Relaxed point defects in Co8Ga (I4/mmm)

Each is one defect in a periodic cell, named by the atoms that it adds and removes. Nearby atoms may have rearranged, and its site needn't be the most stable one. Unless it was free, the lattice is the bulk crystal's, which may come from another functional.

One interstitial Co atom (Co65Ga8, net moment 114.6 μB), relaxed in r2SCAN with the lattice free:
73
Lattice="0.0261 -7.5703 7.1315 7.5703 -0.0261 7.1315 -0.0261 7.5703 7.1315" pbc="T T T"
Co 0 2.54 3.545
Ga 0.09 -0.108 3.62
Co 2.615 0.014 3.593
Co 1.235 -3.803 5.304
Co 3.784 -1.253 5.304
Co 1.306 1.286 5.325
Co 1.14 3.773 5.325
Co 1.31 -1.328 5.393
Co 3.858 1.245 5.403
Co 0.269 -4.978 7.113
Co 2.501 -2.52 7.113
Co 4.959 -0.288 7.113
Co 2.571 -0.014 7.113
Co 5.778 1.748 7.113
Co 2.261 2.447 7.113
Co 4.337 3.189 7.113
Co 2.455 5.071 7.113
Ga -0.009 7.535 7.113
Co 1.31 -1.328 8.834
Co 3.858 1.245 8.824
Co 1.379 -6.297 8.915
Co 1.235 -3.803 8.923
Ga 3.788 -3.806 8.939
Co 6.279 -1.397 8.915
Co 3.784 -1.253 8.923
Co 1.306 1.286 8.902
Co 1.14 3.773 8.902
Co 1.278 6.248 8.885
Co 6.419 1.107 9.105
Ga 3.637 3.888 9.113
Co 2.41 -2.428 10.641
Ga 0.09 -0.108 10.607
Co 2.615 0.014 10.634
Co 2.481 -5.124 10.678
Co 5.114 -5.132 10.7
Co 7.538 -2.66 10.724
Co 5.106 -2.499 10.678
Co 5.012 -0.045 10.676
Co 2.455 2.446 10.681
Co 5.088 2.438 10.658
Co 0 2.54 10.682
Co 2.384 5.142 10.718
Co 5.08 5.071 10.681
Ga 3.664 -3.682 12.246
Co 6.445 -6.464 12.254
Co 3.807 1.211 12.433
Co 1.352 1.273 12.444
Co 6.273 1.253 12.426
Co 6.315 3.719 12.433
Ga 3.762 3.764 12.42
Co 6.253 6.173 12.444
Co 6.307 -3.903 12.535
Co 6.265 -1.35 12.457
Co 1.304 -1.322 12.474
Co 3.779 -1.184 12.457
Co 7.566 -2.615 14.245
Co 5.105 -2.305 14.245
Co 2.581 -0.009 14.245
Ga 7.557 -0.031 14.245
Co 5.007 0.055 14.245
Co 5.077 2.449 14.245
Co 2.584 2.464 14.245
Co 7.47 2.519 14.245
Co 5.062 4.942 14.245
Co 7.534 4.944 14.245
Co 6.307 -3.903 15.955
Co 6.265 -1.35 16.033
Co 3.779 -1.184 16.033
Co 3.807 1.211 16.057
Co 6.273 1.253 16.064
Co 6.315 3.719 16.057
Co 7.538 -2.66 17.766
Co 5.012 -0.045 17.814
